Relaxed crystal structures

Ca2TeS (R-3m), relaxed in r2SCAN+rVV10:
{"group": "R-3m", "cell": {"a": 4.237, "c": 20.943}, "sites": [["Ca", "6c", 0, 0, 0.2584], ["S", "3a", 0, 0, 0], ["Te", "3b", 0, 0, 0.5]]}

Ca5Te4S (R-3m), relaxed in r2SCAN+rVV10:
{"group": "R-3m", "cell": {"a": 4.388, "c": 53.947}, "sites": [["S", "3a", 0, 0, 0], ["Ca", "6c", 0, 0, 0.0975], ["Te", "6c", 0, 0, 0.2012], ["Ca", "6c", 0, 0, 0.305], ["Te", "6c", 0, 0, 0.3963], ["Ca", "3b", 0, 0, 0.5]]}

Yb5Te4S (R-3m), relaxed in r2SCAN+rVV10:
{"group": "R-3m", "cell": {"a": 4.295, "c": 52.939}, "sites": [["S", "3a", 0, 0, 0], ["Yb", "6c", 0, 0, 0.0973], ["Te", "6c", 0, 0, 0.2013], ["Yb", "6c", 0, 0, 0.3057], ["Te", "6c", 0, 0, 0.3961], ["Yb", "3b", 0, 0, 0.5]]}

Ca2TeS (P63/mmc), relaxed in r2SCAN+rVV10:
{"group": "P6_3/mmc", "cell": {"a": 4.222, "c": 14.106}, "sites": [["Ca", "4f", "1/3", "2/3", 0.1113], ["S", "2a", 0, 0, 0], ["Te", "2d", "1/3", "2/3", 0.75]]}

Ca4MgTe2S3 (R-3m), relaxed in r2SCAN+rVV10:
{"group": "R-3m", "cell": {"a": 4.138, "c": 50.827}, "sites": [["S", "3a", 0, 0, 0], ["Ca", "6c", 0, 0, 0.0944], ["Te", "6c", 0, 0, 0.1998], ["Ca", "6c", 0, 0, 0.3018], ["S", "6c", 0, 0, 0.3964], ["Mg", "3b", 0, 0, 0.5]]}

Sr5Te2S3 (R-3m), relaxed in r2SCAN+rVV10:
{"group": "R-3m", "cell": {"a": 4.427, "c": 54.577}, "sites": [["S", "3a", 0, 0, 0], ["Sr", "6c", 0, 0, 0.0923], ["Te", "6c", 0, 0, 0.2038], ["Sr", "6c", 0, 0, 0.3026], ["S", "6c", 0, 0, 0.3949], ["Sr", "3b", 0, 0, 0.5]]}

Sr5Te2S3 (R-3m), relaxed in r2SCAN+rVV10:
{"group": "R-3m", "cell": {"a": 4.428, "c": 109.085}, "sites": [["Sr", "3a", 0, 0, 0], ["S", "6c", 0, 0, 0.0462], ["Sr", "6c", 0, 0, 0.0923], ["Te", "6c", 0, 0, 0.1481], ["Sr", "6c", 0, 0, 0.2038], ["S", "6c", 0, 0, 0.2564], ["Sr", "6c", 0, 0, 0.3026], ["S", "6c", 0, 0, 0.3487], ["Sr", "6c", 0, 0, 0.3949], ["Te", "6c", 0, 0, 0.4443], ["Sr", "3b", 0, 0, 0.5]]}

Sr5Te2S3 (P-3m1), relaxed in r2SCAN+rVV10:
{"group": "P-3m1", "cell": {"a": 4.41, "c": 18.404}, "sites": [["S", "1a", 0, 0, 0], ["Sr", "2d", "1/3", "2/3", 0.0916], ["S", "2d", "1/3", "2/3", 0.8167], ["Sr", "2c", 0, 0, 0.2746], ["Te", "2d", "1/3", "2/3", 0.3874], ["Sr", "1b", 0, 0, 0.5]]}
